Relaxed structures from a DFT study of Re at the Σ3 (110) twist grain boundary in bcc Mo

They can include metastable forms and reference structures, such as a clean host or a free molecule. Learned potentials proposed many of the starting structures, and made any amorphous part.

A periodic cell (Mo155Re), relaxed in r2SCAN with the first 24 atoms held:
156
Lattice="7.7178 5.4573 0 -7.7178 5.4573 0 -1.2939 -1.0299 29.1011" pbc="T T T"
Mo -3.859 4.106 0.008
Mo 3.859 4.106 0.008
Mo -3.859 6.834 0.008
Mo 3.859 6.834 0.008
Mo -1.278 2.285 0.075
Mo 1.276 3.164 0.08
Mo -1.278 5.014 0.075
Mo 6.44 5.014 0.075
Mo -6.442 5.892 0.08
Mo 1.276 5.893 0.08
Mo -1.278 7.742 0.075
Mo 1.276 8.621 0.08
Mo -3.873 1.317 26.81
Mo 1.288 2.204 26.816
Mo -3.873 4.046 26.81
Mo 3.845 4.046 26.81
Mo -6.43 4.932 26.816
Mo 1.288 4.933 26.816
Mo -3.873 6.774 26.81
Mo 1.288 7.661 26.816
Mo -1.293 0.379 26.88
Mo -1.293 3.108 26.88
Mo -1.293 5.836 26.88
Mo -1.293 8.565 26.88
Mo -0.001 1.362 2.287
Mo 2.574 2.277 2.274
Mo -2.574 3.181 2.273
Mo -0.001 4.091 2.287
Mo -5.144 5.006 2.273
Mo 2.574 5.006 2.273
Mo -2.574 5.909 2.274
Mo 5.144 5.91 2.273
Mo 0 6.82 2.287
Mo 2.574 7.734 2.274
Mo -2.574 8.638 2.273
Mo -0.001 9.548 2.287
Mo -1.289 2.277 4.503
Mo 1.286 3.181 4.502
Mo -3.86 4.093 4.497
Mo 3.858 4.093 4.497
Mo -1.289 5.005 4.502
Mo 6.429 5.005 4.503
Mo -6.431 5.909 4.502
Mo 1.286 5.909 4.502
Mo -3.86 6.822 4.497
Mo 3.857 6.822 4.496
Mo -1.289 7.734 4.503
Mo 1.286 8.638 4.502
Mo -0.003 1.366 6.732
Mo 2.573 2.274 6.733
Mo -2.579 3.186 6.73
Mo -0.003 4.094 6.732
Mo -5.146 5.003 6.733
Mo 2.573 5.003 6.732
Mo -2.578 5.914 6.731
Mo 5.14 5.914 6.732
Mo -0.003 6.823 6.732
Mo 2.573 7.731 6.733
Mo -2.578 8.642 6.731
Mo -0.003 9.551 6.732
Mo -1.291 2.278 8.962
Mo 1.284 3.183 8.959
Mo -3.863 4.095 8.967
Mo 3.855 4.094 8.967
Mo -1.293 5.007 8.961
Mo 6.426 5.007 8.961
Mo -6.434 5.911 8.961
Mo 1.284 5.911 8.96
Mo -3.863 6.822 8.968
Mo 3.855 6.824 8.966
Mo -1.292 7.736 8.964
Mo 1.283 8.64 8.961
Mo -0.006 1.37 11.174
Mo 2.568 2.275 11.193
Mo -2.581 3.183 11.19
Mo -0.006 4.098 11.175
Mo -5.152 5.007 11.195
Mo 2.57 5.007 11.187
Mo -2.581 5.91 11.194
Mo 5.14 5.911 11.189
Mo -0.007 6.824 11.175
Mo 2.57 7.735 11.189
Mo -2.579 8.639 11.19
Mo -0.002 9.558 11.18
Mo -1.276 2.293 13.383
Mo 1.27 3.178 13.379
Mo -1.283 5.023 13.384
Mo 6.442 5.026 13.381
Mo -6.43 5.9 13.414
Mo 1.272 5.902 13.385
Mo -1.284 7.754 13.385
Mo 1.269 8.618 13.381
Mo -3.87 4.082 13.462
Mo 3.856 4.081 13.452
Mo -3.87 6.812 13.46
Mo 3.855 6.81 13.453
Mo 0.007 1.308 15.68
Mo -2.589 2.214 15.744
Mo -5.143 3.112 15.747
Mo 2.573 3.088 15.745
Mo 0.002 4.036 15.682
Mo -2.587 4.943 15.744
Mo 5.133 4.938 15.742
Mo 2.575 5.827 15.748
Mo -0.003 6.769 15.681
Mo -2.588 7.665 15.746
Mo 0.007 9.501 15.682
Re -5.131 5.827 15.766
Mo -1.289 0.386 17.941
Mo 1.285 2.203 17.938
Mo -1.288 3.115 17.937
Mo -6.437 4.939 17.941
Mo 1.283 4.936 17.939
Mo -1.287 5.843 17.943
Mo 3.855 6.756 17.949
Mo 1.281 7.669 17.942
Mo -1.287 8.572 17.942
Mo -3.863 4.028 17.952
Mo 3.856 4.023 17.951
Mo -3.86 6.754 17.954
Mo -0.005 1.298 20.156
Mo -2.575 2.213 20.162
Mo -5.152 3.115 20.163
Mo 2.567 3.114 20.163
Mo -0.003 4.024 20.155
Mo -2.574 4.941 20.163
Mo 5.143 4.941 20.163
Mo -5.151 5.843 20.164
Mo 2.567 5.843 20.163
Mo -0.004 6.755 20.158
Mo -2.572 7.67 20.169
Mo -0.007 9.484 20.163
Mo -1.291 0.39 22.4
Mo -3.863 1.302 22.394
Mo 1.278 2.205 22.394
Mo -1.29 3.118 22.399
Mo -3.863 4.031 22.394
Mo 3.855 4.031 22.395
Mo -6.44 4.934 22.394
Mo 1.278 4.934 22.393
Mo -1.29 5.845 22.401
Mo -3.862 6.76 22.395
Mo 1.278 7.662 22.394
Mo -1.291 8.575 22.399
Mo -0.008 1.303 24.617
Mo -2.576 2.206 24.617
Mo -5.152 3.121 24.606
Mo 2.565 3.121 24.606
Mo -7.725 4.031 24.617
Mo -0.008 4.031 24.617
Mo -2.576 4.934 24.617
Mo 5.142 4.934 24.616
Mo -5.152 5.85 24.606
Mo 2.566 5.849 24.606
Mo -0.008 6.76 24.616
Mo -2.576 7.663 24.617

A periodic cell (Mo155Re), relaxed in r2SCAN with the first 24 atoms held:
156
Lattice="7.7178 5.4573 0 -7.7178 5.4573 0 -1.2939 -1.0299 29.1011" pbc="T T T"
Mo -3.859 4.106 0.008
Mo 3.859 4.106 0.008
Mo -3.859 6.834 0.008
Mo 3.859 6.834 0.008
Mo -1.278 2.285 0.075
Mo 1.276 3.164 0.08
Mo -1.278 5.014 0.075
Mo 6.44 5.014 0.075
Mo -6.442 5.892 0.08
Mo 1.276 5.893 0.08
Mo -1.278 7.742 0.075
Mo 1.276 8.621 0.08
Mo -3.873 1.317 26.81
Mo 1.288 2.204 26.816
Mo -3.873 4.046 26.81
Mo 3.845 4.046 26.81
Mo -6.43 4.932 26.816
Mo 1.288 4.933 26.816
Mo -3.873 6.774 26.81
Mo 1.288 7.661 26.816
Mo -1.293 0.379 26.88
Mo -1.293 3.108 26.88
Mo -1.293 5.836 26.88
Mo -1.293 8.565 26.88
Mo 0.001 1.363 2.287
Mo 2.575 2.277 2.273
Mo -2.573 3.181 2.273
Mo 0.001 4.091 2.287
Mo -5.142 5.006 2.273
Mo 2.575 5.006 2.273
Mo -2.573 5.91 2.273
Mo 5.145 5.91 2.274
Mo 0.001 6.82 2.286
Mo 2.575 7.734 2.273
Mo -2.573 8.638 2.273
Mo 0.001 9.548 2.287
Mo -1.286 2.277 4.503
Mo 1.289 3.181 4.502
Mo -3.858 4.093 4.497
Mo 3.86 4.093 4.498
Mo -1.286 5.006 4.502
Mo 6.432 5.006 4.503
Mo -6.429 5.91 4.502
Mo 1.289 5.91 4.502
Mo -3.858 6.822 4.497
Mo 3.86 6.823 4.497
Mo -1.286 7.735 4.503
Mo 1.289 8.638 4.502
Mo 0.001 1.365 6.731
Mo 2.577 2.274 6.734
Mo -2.574 3.186 6.731
Mo 0.002 4.094 6.731
Mo -5.142 5.002 6.732
Mo 2.578 5.004 6.732
Mo -2.574 5.914 6.73
Mo 5.144 5.915 6.731
Mo 0.002 6.823 6.732
Mo 2.577 7.732 6.734
Mo -2.574 8.644 6.73
Mo 0.001 9.552 6.733
Mo -1.286 2.28 8.963
Mo 1.291 3.182 8.956
Mo -3.858 4.096 8.968
Mo 3.861 4.096 8.966
Mo -1.286 5.008 8.961
Mo 6.431 5.008 8.963
Mo -6.43 5.91 8.961
Mo 1.289 5.911 8.962
Mo -3.86 6.825 8.961
Mo 3.862 6.826 8.97
Mo -1.287 7.735 8.963
Mo 1.288 8.639 8.963
Mo 0.001 1.37 11.177
Mo 2.576 2.278 11.189
Mo -2.569 3.19 11.194
Mo 0.002 4.098 11.175
Mo -5.143 5.007 11.19
Mo 2.576 5.006 11.188
Mo -2.573 5.912 11.191
Mo 5.147 5.915 11.193
Mo 0 6.823 11.176
Mo 2.575 7.735 11.194
Mo -2.572 8.639 11.19
Mo 0 9.552 11.18
Mo -1.277 2.309 13.387
Mo 1.275 3.177 13.383
Re -1.264 5.027 13.365
Mo 6.443 5.028 13.384
Mo -6.439 5.906 13.388
Mo 1.277 5.9 13.386
Mo -3.847 6.805 13.45
Mo -1.277 7.743 13.386
Mo 1.275 8.628 13.386
Mo -3.848 4.083 13.453
Mo 3.861 4.079 13.451
Mo 3.866 6.812 13.451
Mo -0.004 1.312 15.681
Mo -5.138 3.103 15.749
Mo 2.572 3.098 15.748
Mo -0.01 4.037 15.672
Mo -2.57 4.942 15.716
Mo 5.132 4.94 15.745
Mo 2.573 5.83 15.748
Mo -0.012 6.768 15.67
Mo -2.59 7.682 15.749
Mo -0.004 9.498 15.679
Mo -2.588 2.207 15.751
Mo -5.136 5.826 15.751
Mo -1.289 0.385 17.944
Mo 1.279 2.211 17.941
Mo -1.29 3.117 17.938
Mo -6.438 4.938 17.942
Mo 1.277 4.94 17.937
Mo -1.292 5.842 17.936
Mo -3.86 6.747 17.949
Mo 1.277 7.667 17.941
Mo -1.289 8.571 17.943
Mo -3.864 4.021 17.955
Mo 3.853 4.025 17.954
Mo 3.854 6.751 17.954
Mo -0.007 1.299 20.158
Mo -2.575 2.209 20.166
Mo -5.151 3.114 20.163
Mo 2.566 3.113 20.161
Mo -0.007 4.028 20.156
Mo -2.575 4.939 20.164
Mo 5.142 4.939 20.165
Mo -5.152 5.843 20.164
Mo 2.565 5.843 20.164
Mo -0.006 6.755 20.157
Mo -2.575 7.667 20.165
Mo -0.006 9.483 20.158
Mo -1.291 0.388 22.4
Mo -3.864 1.301 22.394
Mo 1.277 2.205 22.394
Mo -1.291 3.117 22.4
Mo -3.864 4.029 22.394
Mo 3.854 4.03 22.394
Mo -6.44 4.933 22.393
Mo 1.277 4.933 22.393
Mo -1.292 5.845 22.4
Mo -3.864 6.759 22.394
Mo 1.276 7.662 22.395
Mo -1.292 8.574 22.4
Mo -0.008 1.302 24.617
Mo -2.577 2.205 24.617
Mo -5.153 3.12 24.606
Mo 2.564 3.12 24.606
Mo -7.726 4.031 24.617
Mo -0.009 4.031 24.617
Mo -2.577 4.934 24.617
Mo 5.141 4.934 24.617
Mo -5.153 5.849 24.606
Mo 2.564 5.849 24.607
Mo -0.008 6.76 24.617
Mo -2.577 7.662 24.617

A periodic cell (Mo155Re), relaxed in r2SCAN with the first 24 atoms held:
156
Lattice="7.7178 5.4573 0 -7.7178 5.4573 0 -1.2939 -1.0299 29.1011" pbc="T T T"
Mo -3.859 4.106 0.008
Mo 3.859 4.106 0.008
Mo -3.859 6.834 0.008
Mo 3.859 6.834 0.008
Mo -1.278 2.285 0.075
Mo 1.276 3.164 0.08
Mo -1.278 5.014 0.075
Mo 6.44 5.014 0.075
Mo -6.442 5.892 0.08
Mo 1.276 5.893 0.08
Mo -1.278 7.742 0.075
Mo 1.276 8.621 0.08
Mo -3.873 1.317 26.81
Mo 1.288 2.204 26.816
Mo -3.873 4.046 26.81
Mo 3.845 4.046 26.81
Mo -6.43 4.932 26.816
Mo 1.288 4.933 26.816
Mo -3.873 6.774 26.81
Mo 1.288 7.661 26.816
Mo -1.293 0.379 26.88
Mo -1.293 3.108 26.88
Mo -1.293 5.836 26.88
Mo -1.293 8.565 26.88
Mo 0 1.361 2.287
Mo 2.575 2.276 2.274
Mo -2.574 3.18 2.273
Mo 0 4.09 2.287
Mo -5.143 5.005 2.273
Mo 2.575 5.005 2.273
Mo -2.573 5.908 2.274
Mo 5.144 5.908 2.274
Mo 0 6.818 2.287
Mo 2.575 7.733 2.274
Mo -2.573 8.637 2.273
Mo 0 9.547 2.287
Mo -1.287 2.274 4.503
Mo 1.288 3.179 4.502
Mo -3.859 4.091 4.497
Mo 3.859 4.091 4.497
Mo -1.287 5.003 4.503
Mo 6.43 5.003 4.503
Mo -6.43 5.907 4.502
Mo 1.288 5.907 4.502
Mo -3.859 6.82 4.497
Mo 3.859 6.82 4.497
Mo -1.288 7.732 4.503
Mo 1.288 8.636 4.502
Mo 0 1.362 6.732
Mo 2.575 2.271 6.733
Mo -2.576 3.182 6.731
Mo 0 4.091 6.732
Mo -5.142 4.999 6.733
Mo 2.575 4.999 6.733
Mo -2.576 5.911 6.732
Mo 5.142 5.911 6.732
Mo -0.001 6.819 6.732
Mo 2.575 7.728 6.734
Mo -2.576 8.64 6.731
Mo -0.001 9.548 6.732
Mo -1.289 2.274 8.963
Mo 1.287 3.178 8.962
Mo -3.86 4.09 8.968
Mo 3.858 4.09 8.969
Mo -1.289 5.003 8.961
Mo 6.429 5.003 8.963
Mo -6.431 5.907 8.961
Mo 1.286 5.906 8.962
Mo -3.859 6.82 8.966
Mo 3.857 6.818 8.966
Mo -1.288 7.733 8.963
Mo 1.286 8.635 8.96
Mo -0.001 1.363 11.178
Mo 2.571 2.27 11.193
Mo -2.576 3.178 11.186
Mo -0.003 4.09 11.179
Mo -5.144 5 11.186
Mo 2.572 5 11.193
Mo -2.575 5.907 11.19
Mo 5.144 5.909 11.193
Mo -0.001 6.82 11.176
Mo 2.572 7.729 11.19
Mo -2.575 8.636 11.193
Mo 0 9.551 11.179
Mo -1.27 2.287 13.395
Mo 1.276 3.164 13.391
Mo -1.276 5.018 13.381
Mo 6.442 5.022 13.387
Mo -6.448 5.899 13.4
Mo 1.276 5.894 13.388
Mo -1.276 7.749 13.384
Mo 1.276 8.626 13.386
Mo -3.86 4.077 13.454
Mo 3.858 4.077 13.454
Mo -3.862 6.803 13.454
Mo 3.861 6.809 13.454
Re -0.004 1.313 15.685
Mo -2.58 2.214 15.743
Mo -0.007 4.036 15.682
Mo -2.582 4.943 15.745
Mo 5.136 4.949 15.744
Mo -0.004 6.771 15.68
Mo -2.584 7.675 15.746
Mo -0.001 9.504 15.681
Mo -5.145 3.108 15.752
Mo 2.573 3.102 15.751
Mo -5.146 5.837 15.75
Mo 2.576 5.833 15.752
Mo -1.286 0.391 17.934
Mo 1.277 2.213 17.935
Mo -1.286 3.115 17.939
Mo -3.861 4.028 17.95
Mo -6.44 4.947 17.939
Mo 1.28 4.942 17.942
Mo -1.287 5.845 17.941
Mo 1.278 7.674 17.941
Mo -1.289 8.577 17.942
Mo 3.856 4.028 17.953
Mo -3.861 6.757 17.953
Mo 3.856 6.756 17.953
Mo -0.005 1.302 20.156
Mo -2.573 2.212 20.161
Mo -5.152 3.12 20.161
Mo 2.568 3.119 20.168
Mo -0.004 4.029 20.156
Mo -2.573 4.941 20.162
Mo 5.142 4.942 20.169
Mo -5.152 5.848 20.161
Mo 2.566 5.848 20.164
Mo -0.006 6.759 20.158
Mo -2.574 7.67 20.165
Mo -0.007 9.489 20.156
Mo -1.291 0.391 22.4
Mo -3.863 1.305 22.395
Mo 1.278 2.207 22.393
Mo -1.291 3.119 22.4
Mo -3.863 4.033 22.393
Mo 3.855 4.033 22.393
Mo -6.44 4.936 22.393
Mo 1.278 4.937 22.395
Mo -1.291 5.848 22.399
Mo -3.862 6.761 22.395
Mo 1.278 7.665 22.393
Mo -1.291 8.576 22.401
Mo -0.008 1.304 24.617
Mo -2.576 2.207 24.616
Mo -5.153 3.122 24.606
Mo 2.565 3.122 24.606
Mo -7.725 4.032 24.616
Mo -0.008 4.032 24.617
Mo -2.576 4.935 24.617
Mo 5.141 4.936 24.617
Mo -5.152 5.85 24.606
Mo 2.565 5.85 24.605
Mo -0.008 6.761 24.617
Mo -2.577 7.664 24.616

A periodic cell (Mo155Re), relaxed in r2SCAN with the first 24 atoms held:
156
Lattice="7.7178 5.4573 0 -7.7178 5.4573 0 -1.2939 -1.0299 29.1011" pbc="T T T"
Mo -3.859 4.106 0.008
Mo 3.859 4.106 0.008
Mo -3.859 6.834 0.008
Mo 3.859 6.834 0.008
Mo -1.278 2.285 0.075
Mo 1.276 3.164 0.08
Mo -1.278 5.014 0.075
Mo 6.44 5.014 0.075
Mo -6.442 5.892 0.08
Mo 1.276 5.893 0.08
Mo -1.278 7.742 0.075
Mo 1.276 8.621 0.08
Mo -3.873 1.317 26.81
Mo 1.288 2.204 26.816
Mo -3.873 4.046 26.81
Mo 3.845 4.046 26.81
Mo -6.43 4.932 26.816
Mo 1.288 4.933 26.816
Mo -3.873 6.774 26.81
Mo 1.288 7.661 26.816
Mo -1.293 0.379 26.88
Mo -1.293 3.108 26.88
Mo -1.293 5.836 26.88
Mo -1.293 8.565 26.88
Mo 0 1.361 2.287
Mo 2.575 2.276 2.273
Mo -2.574 3.18 2.273
Mo 0 4.09 2.287
Mo -5.143 5.005 2.273
Mo 2.575 5.005 2.273
Mo -2.573 5.909 2.273
Mo 5.145 5.909 2.274
Mo 0 6.819 2.287
Mo 2.575 7.733 2.274
Mo -2.573 8.637 2.273
Mo 0 9.547 2.287
Mo -1.287 2.275 4.504
Mo 1.288 3.179 4.502
Mo -3.859 4.091 4.497
Mo 3.859 4.091 4.497
Mo -1.287 5.003 4.503
Mo 6.43 5.003 4.503
Mo -6.43 5.907 4.502
Mo 1.288 5.907 4.503
Mo -3.859 6.82 4.497
Mo 3.859 6.82 4.497
Mo -1.287 7.732 4.503
Mo 1.288 8.636 4.502
Mo -0.001 1.361 6.731
Mo 2.575 2.271 6.733
Mo -2.576 3.182 6.73
Mo 0 4.091 6.733
Mo -5.143 5 6.733
Mo 2.575 5 6.732
Mo -2.575 5.911 6.731
Mo 5.142 5.91 6.732
Mo 0 6.821 6.731
Mo 2.575 7.729 6.734
Mo -2.576 8.639 6.731
Mo 0 9.548 6.733
Mo -1.289 2.273 8.962
Mo 1.285 3.18 8.956
Mo -3.858 4.092 8.969
Mo 3.856 4.089 8.969
Mo -1.287 5.002 8.957
Mo 6.428 5.001 8.964
Mo -6.43 5.909 8.964
Mo 1.287 5.908 8.961
Mo -3.86 6.819 8.969
Mo 3.858 6.819 8.967
Mo -1.29 7.73 8.964
Mo 1.288 8.638 8.963
Mo -0.001 1.364 11.176
Mo 2.575 2.271 11.197
Mo -2.576 3.179 11.189
Mo -0.001 4.092 11.175
Mo -5.143 5.005 11.193
Mo 2.573 5.001 11.189
Mo -2.578 5.909 11.197
Mo 5.141 5.905 11.19
Mo -0.001 6.82 11.176
Mo 2.574 7.732 11.191
Mo -2.578 8.632 11.193
Mo -0.001 9.549 11.179
Mo -1.277 2.291 13.38
Mo 1.28 3.164 13.386
Mo -1.281 5.022 13.381
Mo 6.437 5.016 13.38
Mo -6.437 5.899 13.387
Mo 1.277 5.895 13.385
Re -3.86 6.808 13.447
Mo -1.281 7.745 13.382
Mo 1.28 8.627 13.385
Mo -3.862 4.084 13.45
Mo 3.861 4.072 13.451
Mo 3.858 6.806 13.452
Mo -0.001 1.31 15.678
Mo -2.585 2.218 15.742
Mo 2.578 3.102 15.746
Mo -0.003 4.042 15.678
Mo -2.584 4.948 15.739
Mo 5.133 4.945 15.745
Mo -5.134 5.837 15.737
Mo 2.577 5.833 15.748
Mo -0.006 6.774 15.679
Mo -2.591 7.671 15.73
Mo -0.004 9.499 15.679
Mo -5.141 3.106 15.751
Mo -1.288 0.39 17.941
Mo 1.282 2.212 17.938
Mo -1.289 3.119 17.938
Mo 3.858 4.026 17.95
Mo -6.439 4.943 17.945
Mo 1.28 4.942 17.938
Mo -1.291 5.85 17.938
Mo 1.28 7.672 17.942
Mo -1.287 8.577 17.945
Mo -3.863 4.03 17.95
Mo -3.861 6.757 17.95
Mo 3.856 6.757 17.952
Mo -0.006 1.303 20.158
Mo -2.574 2.215 20.163
Mo -5.151 3.117 20.165
Mo 2.566 3.117 20.163
Mo -0.005 4.031 20.156
Mo -2.574 4.943 20.164
Mo 5.143 4.943 20.165
Mo -5.151 5.846 20.163
Mo 2.567 5.845 20.162
Mo -0.005 6.758 20.158
Mo -2.574 7.672 20.164
Mo -0.006 9.488 20.157
Mo -1.29 0.391 22.399
Mo -3.863 1.304 22.394
Mo 1.278 2.207 22.393
Mo -1.291 3.12 22.4
Mo -3.863 4.033 22.394
Mo 3.855 4.033 22.394
Mo -6.44 4.936 22.394
Mo 1.278 4.936 22.394
Mo -1.291 5.848 22.399
Mo -3.863 6.761 22.394
Mo 1.278 7.665 22.393
Mo -1.291 8.577 22.4
Mo -0.008 1.304 24.617
Mo -2.576 2.207 24.616
Mo -5.152 3.122 24.606
Mo 2.565 3.122 24.606
Mo -7.726 4.032 24.617
Mo -0.008 4.032 24.616
Mo -2.576 4.935 24.617
Mo 5.141 4.935 24.617
Mo -5.152 5.851 24.606
Mo 2.565 5.851 24.606
Mo -0.008 6.761 24.617
Mo -2.576 7.664 24.617

A periodic cell (Mo155Re), relaxed in r2SCAN with the first 24 atoms held:
156
Lattice="7.7178 5.4573 0 -7.7178 5.4573 0 -1.2939 -1.0299 29.1011" pbc="T T T"
Mo -3.859 4.106 0.008
Mo 3.859 4.106 0.008
Mo -3.859 6.834 0.008
Mo 3.859 6.834 0.008
Mo -1.278 2.285 0.075
Mo 1.276 3.164 0.08
Mo -1.278 5.014 0.075
Mo 6.44 5.014 0.075
Mo -6.442 5.892 0.08
Mo 1.276 5.893 0.08
Mo -1.278 7.742 0.075
Mo 1.276 8.621 0.08
Mo -3.873 1.317 26.81
Mo 1.288 2.204 26.816
Mo -3.873 4.046 26.81
Mo 3.845 4.046 26.81
Mo -6.43 4.932 26.816
Mo 1.288 4.933 26.816
Mo -3.873 6.774 26.81
Mo 1.288 7.661 26.816
Mo -1.293 0.379 26.88
Mo -1.293 3.108 26.88
Mo -1.293 5.836 26.88
Mo -1.293 8.565 26.88
Mo 0 1.36 2.287
Mo 2.574 2.275 2.273
Mo -2.574 3.178 2.273
Mo 0 4.089 2.286
Mo -5.143 5.003 2.273
Mo 2.575 5.003 2.274
Mo -2.574 5.907 2.273
Mo 5.144 5.907 2.273
Mo 0 6.817 2.287
Mo 2.574 7.732 2.273
Mo -2.574 8.636 2.273
Mo 0 9.546 2.287
Mo -1.288 2.272 4.502
Mo 1.288 3.176 4.502
Mo -3.859 4.089 4.497
Mo 3.859 4.088 4.497
Mo -1.288 5.001 4.503
Mo 6.43 5 4.503
Mo -6.43 5.905 4.501
Mo 1.288 5.905 4.502
Mo -3.859 6.818 4.497
Mo 3.859 6.817 4.498
Mo -1.288 7.729 4.503
Mo 1.287 8.633 4.502
Mo -0.001 1.358 6.731
Mo 2.575 2.267 6.732
Mo -2.576 3.179 6.732
Mo -0.001 4.087 6.731
Mo -5.143 4.996 6.732
Mo 2.575 4.995 6.733
Mo -2.576 5.908 6.731
Mo 5.141 5.906 6.731
Mo -0.001 6.816 6.732
Mo 2.574 7.724 6.732
Mo -2.576 8.636 6.732
Mo -0.001 9.544 6.732
Mo -1.291 2.27 8.958
Mo 1.286 3.172 8.961
Mo -3.858 4.084 8.962
Mo 3.855 4.082 8.97
Mo -1.289 4.999 8.962
Mo 6.428 4.999 8.963
Mo -6.431 5.901 8.96
Mo 1.286 5.901 8.961
Mo -3.86 6.813 8.968
Mo 3.856 6.813 8.966
Mo -1.288 7.728 8.964
Mo 1.287 8.631 8.961
Mo -0.003 1.357 11.173
Mo 2.567 2.259 11.194
Mo -2.577 3.172 11.19
Mo -0.001 4.084 11.178
Mo -5.145 4.994 11.189
Mo 2.57 4.992 11.193
Mo -2.575 5.901 11.191
Mo 5.141 5.9 11.189
Mo 0 6.817 11.18
Mo 2.571 7.725 11.189
Mo -2.576 8.629 11.194
Mo 0 9.546 11.176
Mo -1.272 2.278 13.378
Mo 1.28 3.145 13.392
Mo -3.869 4.078 13.45
Mo -1.276 5.008 13.383
Mo 6.442 5.013 13.38
Re -6.452 5.882 13.369
Mo 1.278 5.886 13.388
Mo -1.273 7.743 13.381
Mo 1.279 8.627 13.39
Mo 3.852 4.07 13.452
Mo -3.87 6.799 13.454
Mo 3.858 6.803 13.451
Mo 0.008 1.321 15.67
Mo -2.578 2.226 15.741
Mo -0.001 4.047 15.679
Mo -2.587 4.955 15.745
Mo 5.14 4.953 15.741
Mo -5.153 5.844 15.722
Mo -0.001 6.777 15.679
Mo -2.585 7.678 15.742
Mo 0.004 9.505 15.673
Mo -5.135 3.103 15.754
Mo 2.585 3.122 15.761
Mo 2.581 5.842 15.752
Mo -1.284 0.395 17.938
Mo 1.284 2.219 17.939
Mo -1.285 3.124 17.941
Mo -3.861 4.039 17.949
Mo -6.432 4.951 17.936
Mo 1.282 4.951 17.945
Mo -1.287 5.853 17.942
Mo 1.282 7.679 17.943
Mo -1.283 8.582 17.941
Mo 3.86 4.036 17.954
Mo -3.858 6.765 17.955
Mo 3.861 6.763 17.954
Mo -0.003 1.306 20.157
Mo -2.572 2.22 20.163
Mo -5.149 3.123 20.163
Mo 2.568 3.124 20.165
Mo -0.003 4.035 20.158
Mo -2.572 4.948 20.165
Mo 5.147 4.948 20.165
Mo -5.149 5.852 20.163
Mo 2.569 5.852 20.164
Mo -0.004 6.765 20.159
Mo -2.573 7.676 20.164
Mo -0.003 9.493 20.157
Mo -1.289 0.395 22.4
Mo -3.861 1.308 22.395
Mo 1.279 2.21 22.394
Mo -1.289 3.123 22.4
Mo -3.862 4.036 22.394
Mo 3.856 4.036 22.394
Mo -6.438 4.94 22.394
Mo 1.279 4.939 22.394
Mo -1.29 5.852 22.4
Mo -3.861 6.765 22.394
Mo 1.28 7.668 22.393
Mo -1.289 8.581 22.401
Mo -0.007 1.305 24.617
Mo -2.575 2.209 24.617
Mo -5.152 3.124 24.606
Mo 2.566 3.124 24.606
Mo -7.725 4.034 24.617
Mo -0.007 4.034 24.617
Mo -2.576 4.937 24.617
Mo 5.142 4.937 24.617
Mo -5.152 5.852 24.606
Mo 2.566 5.852 24.606
Mo -0.007 6.763 24.617
Mo -2.576 7.666 24.617
